Relaxed structures from a DFT study of the aqueous cleavage of the Si-N bond of Si(NH2)3-NH2 (a cluster model of silicon nitride) by HF2⁻; 3 further explicit waters

They can include metastable forms and fragments. Learned potentials proposed many of the starting structures.

The reactants' complex (2 F, 15 H, 4 N, 3 O and 1 Si atoms, charge -1, singlet), relaxed in B3LYP-D4 in a continuum of water:
25
pbc="F F F"
N -0.053 -0.187 1.777
Si -0.944 -0.503 0.38
N -2.345 0.487 0.423
N -1.005 -2.206 0.18
N -0.122 0.045 -1.146
F 0.607 2.597 -1.002
F 2.349 -0.912 -1.314
O 2.949 1.503 -0.367
O 1.834 -3.014 0.153
O -1.255 3.209 0.729
H 0.728 -0.772 2.061
H -0.012 0.741 2.191
H -2.982 0.359 1.21
H -2.89 0.59 -0.434
H -1.322 -2.578 -0.717
H -1.432 -2.746 0.934
H 0.083 1.089 -1.131
H 0.831 -0.413 -1.265
H -0.664 -0.149 -1.997
H 2.794 0.586 -0.706
H 2.104 1.974 -0.579
H 0.866 -2.867 0.232
H 2.119 -2.239 -0.402
H -0.514 3.061 0.082
H -1.722 2.345 0.709

The products' complex (2 F, 15 H, 4 N, 3 O and 1 Si atoms, charge -1, singlet), relaxed in B3LYP-D4 in a continuum of water:
25
pbc="F F F"
N -0.558 0.28 2.71
Si -0.621 0.282 0.982
N 1.124 1.255 0.958
N -1.301 1.583 0.017
N -1.151 -3.176 -0.771
F 2.238 1.668 -1.596
F -2.126 -0.559 0.981
O 2.544 -0.907 -1.257
O -0.17 1.413 -2.606
O 0.166 -0.939 0.148
H 0.089 0.84 3.257
H -1.372 0.008 3.253
H 1.082 2.158 1.439
H 1.49 1.439 0
H -2.319 1.63 0.002
H -0.933 2.524 0.147
H -1.851 -2.948 -1.481
H -0.502 -3.838 -1.203
H -1.642 -3.687 -0.034
H 2.528 0.068 -1.454
H 1.716 -1.016 -0.735
H -0.667 1.416 -1.749
H 0.771 1.523 -2.3
H 1.847 0.71 1.437
H -0.38 -1.727 -0.147

An intermediate (2 F, 15 H, 4 N, 3 O and 1 Si atoms, charge -1, singlet), relaxed in B3LYP-D4 in a continuum of water:
25
pbc="F F F"
N -2.003 1.327 0.219
Si -1.327 -0.287 0.05
N -0.141 -0.532 -1.231
N -1.622 -1.577 1.165
N 0.212 0.296 1.211
F -2.621 -0.806 -0.964
F 1.898 1.673 -0.508
O -0.223 3.064 -1.225
O 1.61 -2.534 -0.549
O 3.49 -0.395 -0.247
H -2.973 1.425 -0.079
H -1.89 1.806 1.111
H -0.543 -0.678 -2.156
H 0.587 0.182 -1.3
H -1.227 -1.614 2.1
H -2.484 -2.112 1.103
H 0.787 -0.503 1.491
H 0.847 0.94 0.696
H -0.081 0.76 2.075
H 0.621 2.595 -0.995
H -0.911 2.499 -0.789
H 1.31 -2.896 0.298
H 0.902 -1.863 -0.805
H 2.887 -1.166 -0.312
H 2.897 0.395 -0.358

An intermediate (2 F, 15 H, 4 N, 3 O and 1 Si atoms, charge -1, singlet), relaxed in B3LYP-D4 in a continuum of water:
25
pbc="F F F"
N -0.763 0.55 2.444
Si -1.106 0.397 0.757
N 0.762 1.043 0.364
N -1.714 1.745 -0.196
N -0.676 -1.073 -0.117
F 1.289 0.109 -2.197
F -2.699 -0.18 1.081
O 2.961 -1.54 -1.032
O -1.028 1.136 -2.914
O 1.35 -2.414 1.168
H -1.413 0.191 3.136
H 0.166 0.686 2.83
H 0.899 2.039 0.555
H 1.015 0.866 -0.629
H -2.708 1.938 -0.087
H -1.207 2.628 -0.159
H -0.128 -0.932 -0.969
H 0.543 -1.976 0.751
H -1.466 -1.678 -0.337
H 2.329 -0.923 -1.49
H 2.458 -1.877 -0.261
H -1.36 1.351 -2.006
H -0.139 0.734 -2.728
H 1.457 0.544 0.925
H 1.179 -3.365 1.11

An intermediate (2 F, 15 H, 4 N, 3 O and 1 Si atoms, charge -1, singlet), relaxed in B3LYP-D4 in a continuum of water:
25
pbc="F F F"
N 1.562 -1.509 -1.992
Si 1.219 -1.062 -0.371
N 0.619 0.707 -0.996
N 2.221 -0.312 0.799
N -0.548 -1.34 0.122
F -1.878 -0.044 -1.894
F 1.62 -2.625 0.21
O -3.132 1.131 0.107
O -1.358 0.415 2.006
O 0.113 2.427 1.392
H 1.552 -0.876 -2.784
H 1.973 -2.41 -2.218
H 1.303 1.155 -1.611
H 0.441 1.368 -0.22
H 2.354 0.689 0.897
H 2.817 -0.851 1.418
H -1.184 -1.054 -0.657
H -0.843 -0.738 0.958
H -0.736 -2.318 0.357
H -2.536 0.876 0.867
H -2.698 0.712 -0.682
H -0.275 0.606 -1.52
H -1.623 0.245 2.92
H -0.495 3.15 1.179
H -0.489 1.659 1.711
